Relaxed structures from a DFT study of TaF5 adsorbed on bare Co(0001)

They can include metastable forms and reference structures, such as a clean host or a free molecule. Learned potentials proposed many of the starting structures, and made any amorphous part.

A slab (Co64F5Ta, net moment 115.4 μB), relaxed in r2SCAN+rVV10 with the first 32 atoms held:
70
Lattice="9.8533 0 0 -4.9267 8.5332 0 0 0 27" pbc="T T F"
Co 0 1.422 5
Co 2.463 1.422 5
Co 4.927 1.422 5
Co 7.39 1.422 5
Co -1.232 3.555 5
Co 1.232 3.555 5
Co 3.695 3.555 5
Co 6.158 3.555 5
Co -2.463 5.689 5
Co 0 5.689 5
Co 2.463 5.689 5
Co 4.927 5.689 5
Co -3.695 7.822 5
Co -1.232 7.822 5
Co 1.232 7.822 5
Co 3.695 7.822 5
Co 1.232 0.711 7.001
Co 3.695 0.711 7.001
Co 6.158 0.711 7.001
Co 8.622 0.711 7.001
Co 0 2.844 7.001
Co 2.463 2.844 7.001
Co 4.927 2.844 7.001
Co 7.39 2.844 7.001
Co -1.232 4.978 7.001
Co 1.232 4.978 7.001
Co 3.695 4.978 7.001
Co 6.158 4.978 7.001
Co -2.463 7.111 7.001
Co 0 7.111 7.001
Co 2.463 7.111 7.001
Co 4.927 7.111 7.001
Co 4.894 1.451 9.037
Co -1.278 3.577 9.045
Co 4.885 5.713 9.05
Co 3.653 7.845 9.05
Co -0.031 1.438 9.082
Co 2.404 1.447 9.064
Co 7.349 1.444 9.06
Co 1.189 3.583 9.059
Co 3.652 3.576 9.058
Co 6.115 3.58 9.06
Co -2.507 5.726 9.084
Co -0.039 5.712 9.06
Co 2.421 5.713 9.056
Co -1.282 7.832 9.063
Co 1.186 7.847 9.059
Co -3.717 7.857 9.118
Co 3.661 0.733 10.947
Co 6.098 0.735 10.987
Co 8.568 0.731 10.973
Co 4.881 2.84 10.988
Co -0.042 2.88 10.971
Co 2.443 2.869 10.989
Co 7.35 2.862 10.981
Co -1.256 4.984 10.971
Co 1.198 4.998 10.983
Co 3.657 4.993 10.975
Co 6.113 4.981 10.974
Co -0.024 7.142 10.991
Co 2.423 7.131 10.975
Co 4.869 7.118 10.97
Co 1.187 0.755 11.096
Co -2.484 7.111 11.094
F 1.091 0.764 13.178
F -2.528 7.008 13.17
Ta 2.988 0.33 13.545
F 3.346 2.135 13.882
F -0.197 8.25 13.855
F 2.464 0.014 15.302

A slab (Co64F5Ta, net moment 115.2 μB), relaxed in r2SCAN+rVV10 with the first 32 atoms held:
70
Lattice="9.8533 0 0 -4.9267 8.5332 0 0 0 27" pbc="T T F"
Co 0 1.422 5
Co 2.463 1.422 5
Co 4.927 1.422 5
Co 7.39 1.422 5
Co -1.232 3.555 5
Co 1.232 3.555 5
Co 3.695 3.555 5
Co 6.158 3.555 5
Co -2.463 5.689 5
Co 0 5.689 5
Co 2.463 5.689 5
Co 4.927 5.689 5
Co -3.695 7.822 5
Co -1.232 7.822 5
Co 1.232 7.822 5
Co 3.695 7.822 5
Co 1.232 0.711 7.001
Co 3.695 0.711 7.001
Co 6.158 0.711 7.001
Co 8.622 0.711 7.001
Co 0 2.844 7.001
Co 2.463 2.844 7.001
Co 4.927 2.844 7.001
Co 7.39 2.844 7.001
Co -1.232 4.978 7.001
Co 1.232 4.978 7.001
Co 3.695 4.978 7.001
Co 6.158 4.978 7.001
Co -2.463 7.111 7.001
Co 0 7.111 7.001
Co 2.463 7.111 7.001
Co 4.927 7.111 7.001
Co 7.383 1.448 9.043
Co 4.852 1.45 9.048
Co 1.191 3.574 9.035
Co 6.118 3.575 9.046
Co -2.503 5.716 9.049
Co 4.885 5.717 9.05
Co -3.735 7.846 9.048
Co -0.046 1.437 9.078
Co 2.431 1.437 9.076
Co -1.265 3.586 9.054
Co 3.648 3.586 9.054
Co -0.046 5.718 9.069
Co 2.429 5.718 9.069
Co 1.191 7.817 9.055
Co -1.26 7.861 9.105
Co 3.643 7.862 9.106
Co 6.126 0.752 10.871
Co 1.198 0.736 10.977
Co -0.03 2.865 10.971
Co 2.426 2.865 10.971
Co 4.908 2.88 10.973
Co 7.341 2.878 10.97
Co -1.285 4.986 10.974
Co 1.197 4.973 10.957
Co 3.68 4.986 10.973
Co 6.125 5.006 10.973
Co -2.509 7.137 10.973
Co -0.047 7.099 11.047
Co 2.445 7.098 11.046
Co 4.907 7.137 10.974
Co 3.69 0.757 11.125
Co 8.559 0.758 11.125
F 4.34 0.984 13.165
F 7.931 0.969 13.175
F -0.005 7.108 13.222
F 2.407 7.099 13.216
Ta 6.133 0.102 13.257
F 6.129 0.885 14.951

A slab (Co64F5Ta, net moment 115.4 μB), relaxed in r2SCAN+rVV10 with the first 32 atoms held:
70
Lattice="9.8533 0 0 -4.9267 8.5332 0 0 0 27" pbc="T T F"
Co 0 1.422 5
Co 2.463 1.422 5
Co 4.927 1.422 5
Co 7.39 1.422 5
Co -1.232 3.555 5
Co 1.232 3.555 5
Co 3.695 3.555 5
Co 6.158 3.555 5
Co -2.463 5.689 5
Co 0 5.689 5
Co 2.463 5.689 5
Co 4.927 5.689 5
Co -3.695 7.822 5
Co -1.232 7.822 5
Co 1.232 7.822 5
Co 3.695 7.822 5
Co 1.232 0.711 7.001
Co 3.695 0.711 7.001
Co 6.158 0.711 7.001
Co 8.622 0.711 7.001
Co 0 2.844 7.001
Co 2.463 2.844 7.001
Co 4.927 2.844 7.001
Co 7.39 2.844 7.001
Co -1.232 4.978 7.001
Co 1.232 4.978 7.001
Co 3.695 4.978 7.001
Co 6.158 4.978 7.001
Co -2.463 7.111 7.001
Co 0 7.111 7.001
Co 2.463 7.111 7.001
Co 4.927 7.111 7.001
Co 1.191 3.585 9.045
Co -2.504 5.714 9.05
Co 4.888 5.714 9.05
Co 1.192 7.837 9.037
Co -0.039 1.445 9.061
Co 2.419 1.445 9.058
Co 4.877 1.462 9.064
Co 7.358 1.462 9.064
Co -1.284 3.575 9.083
Co 3.667 3.575 9.082
Co 6.118 3.558 9.117
Co -0.042 5.715 9.06
Co 2.425 5.714 9.06
Co -3.735 7.847 9.056
Co -1.269 7.849 9.057
Co 3.652 7.85 9.06
Co 6.125 0.73 10.948
Co 1.198 0.73 10.983
Co 3.665 0.717 10.988
Co 8.584 0.717 10.993
Co -0.016 2.863 10.97
Co 2.413 2.863 10.971
Co -1.255 5.017 10.974
Co 1.199 5.004 10.981
Co 3.653 5.014 10.974
Co 6.124 5.025 10.97
Co -2.494 7.137 10.975
Co 4.89 7.137 10.975
Co -0.018 7.154 10.988
Co 2.414 7.152 10.987
Co 4.869 2.86 11.097
Co 7.382 2.865 11.091
F 4.816 2.927 13.181
F 7.451 2.976 13.166
Ta 6.16 1.52 13.544
F 7.588 0.345 13.845
F 4.801 0.282 13.892
F 6.167 2.132 15.302

A slab (Co64F5Ta, net moment 103.6 μB), relaxed in rev-vdW-DF2 with the first 32 atoms held:
70
Lattice="9.8918 0 0 -4.9459 8.5665 0 0 0 27.1053" pbc="T T F"
Co 0 1.428 5.019
Co 2.473 1.428 5.019
Co 4.946 1.428 5.019
Co 7.419 1.428 5.019
Co -1.237 3.569 5.019
Co 1.237 3.569 5.019
Co 3.709 3.569 5.019
Co 6.182 3.569 5.019
Co -2.473 5.711 5.019
Co 0 5.711 5.019
Co 2.473 5.711 5.019
Co 4.946 5.711 5.019
Co -3.709 7.853 5.019
Co -1.237 7.853 5.019
Co 1.237 7.853 5.019
Co 3.709 7.853 5.019
Co 1.237 0.714 7.028
Co 3.709 0.714 7.028
Co 6.182 0.714 7.028
Co 8.656 0.714 7.028
Co 0 2.855 7.028
Co 2.473 2.855 7.028
Co 4.946 2.855 7.028
Co 7.419 2.855 7.028
Co -1.237 4.997 7.028
Co 1.237 4.997 7.028
Co 3.709 4.997 7.028
Co 6.182 4.997 7.028
Co -2.473 7.139 7.028
Co 0 7.139 7.028
Co 2.473 7.139 7.028
Co 4.946 7.139 7.028
Co 0.007 1.424 9.046
Co 2.495 1.416 9.075
Co 4.948 1.413 9.078
Co 7.428 1.421 9.067
Co -1.226 3.565 9.067
Co 1.245 3.562 9.066
Co 3.718 3.566 9.065
Co 6.194 3.563 9.061
Co -2.459 5.717 9.079
Co 0.01 5.705 9.062
Co 2.483 5.705 9.066
Co 4.953 5.705 9.065
Co -3.688 7.839 9.075
Co 1.246 7.847 9.062
Co 3.721 7.849 9.066
Co -1.239 7.854 9.103
Co 1.229 0.718 10.986
Co 6.209 0.71 11
Co 8.678 0.713 11.012
Co 0.012 2.837 11.012
Co 2.466 2.862 11.008
Co 4.961 2.866 10.997
Co 7.428 2.85 11.008
Co -1.219 4.976 11
Co 1.246 4.991 11.005
Co 3.713 4.995 11.009
Co 6.181 4.979 10.997
Co 0.029 7.122 10.994
Co 2.483 7.134 11.005
Co 4.937 7.142 11.008
Co 3.721 0.733 11.083
Co -2.484 7.121 11.084
F 3.766 0.796 13.195
F -2.52 7.058 13.197
Ta 1.867 0.359 13.6
F 1.51 2.181 13.915
F 5.052 8.341 13.921
F 2.415 0.042 15.365

A slab (Co64F5Ta, net moment 105.7 μB), relaxed in vdW-DF2 with the first 32 atoms held:
70
Lattice="10.2031 0 0 -5.1016 8.8362 0 0 0 27.9585" pbc="T T F"
Co 0 1.472 5.178
Co 2.55 1.472 5.178
Co 5.102 1.472 5.178
Co 7.652 1.472 5.178
Co -1.276 3.681 5.178
Co 1.276 3.681 5.178
Co 3.826 3.681 5.178
Co 6.377 3.681 5.178
Co -2.55 5.891 5.178
Co 0 5.891 5.178
Co 2.55 5.891 5.178
Co 5.102 5.891 5.178
Co -3.826 8.1 5.178
Co -1.276 8.1 5.178
Co 1.276 8.1 5.178
Co 3.826 8.1 5.178
Co 1.276 0.736 7.249
Co 3.826 0.736 7.249
Co 6.377 0.736 7.249
Co 8.928 0.736 7.249
Co 0 2.945 7.249
Co 2.55 2.945 7.249
Co 5.102 2.945 7.249
Co 7.652 2.945 7.249
Co -1.276 5.155 7.249
Co 1.276 5.155 7.249
Co 3.826 5.155 7.249
Co 6.377 5.155 7.249
Co -2.55 7.363 7.249
Co 0 7.363 7.249
Co 2.55 7.363 7.249
Co 5.102 7.363 7.249
Co 0.013 1.465 9.341
Co 6.392 3.673 9.349
Co 2.569 1.456 9.372
Co 5.107 1.457 9.366
Co 7.665 1.465 9.355
Co -1.263 3.674 9.355
Co 1.287 3.673 9.351
Co 3.839 3.676 9.351
Co -2.535 5.893 9.366
Co 0.013 5.883 9.351
Co 2.564 5.883 9.355
Co 5.112 5.882 9.352
Co -3.803 8.091 9.372
Co -1.273 8.098 9.393
Co 1.289 8.092 9.351
Co 3.84 8.094 9.352
Co 6.405 0.73 11.345
Co 2.548 2.953 11.345
Co 5.119 2.954 11.341
Co -1.256 5.132 11.345
Co 6.378 5.134 11.341
Co 0.033 7.344 11.339
Co 5.093 7.362 11.346
Co 1.279 0.733 11.376
Co 8.952 0.734 11.352
Co 3.841 0.752 11.416
Co 0.014 2.925 11.352
Co 7.665 2.937 11.354
Co 1.286 5.147 11.351
Co 3.834 5.149 11.355
Co -2.557 7.342 11.416
Co 2.563 7.357 11.351
F 3.832 0.816 13.739
F -2.596 7.301 13.735
Ta 1.974 0.313 14.205
F 1.517 2.162 14.393
F -4.944 8.575 14.383
F 2.435 0.053 16.028
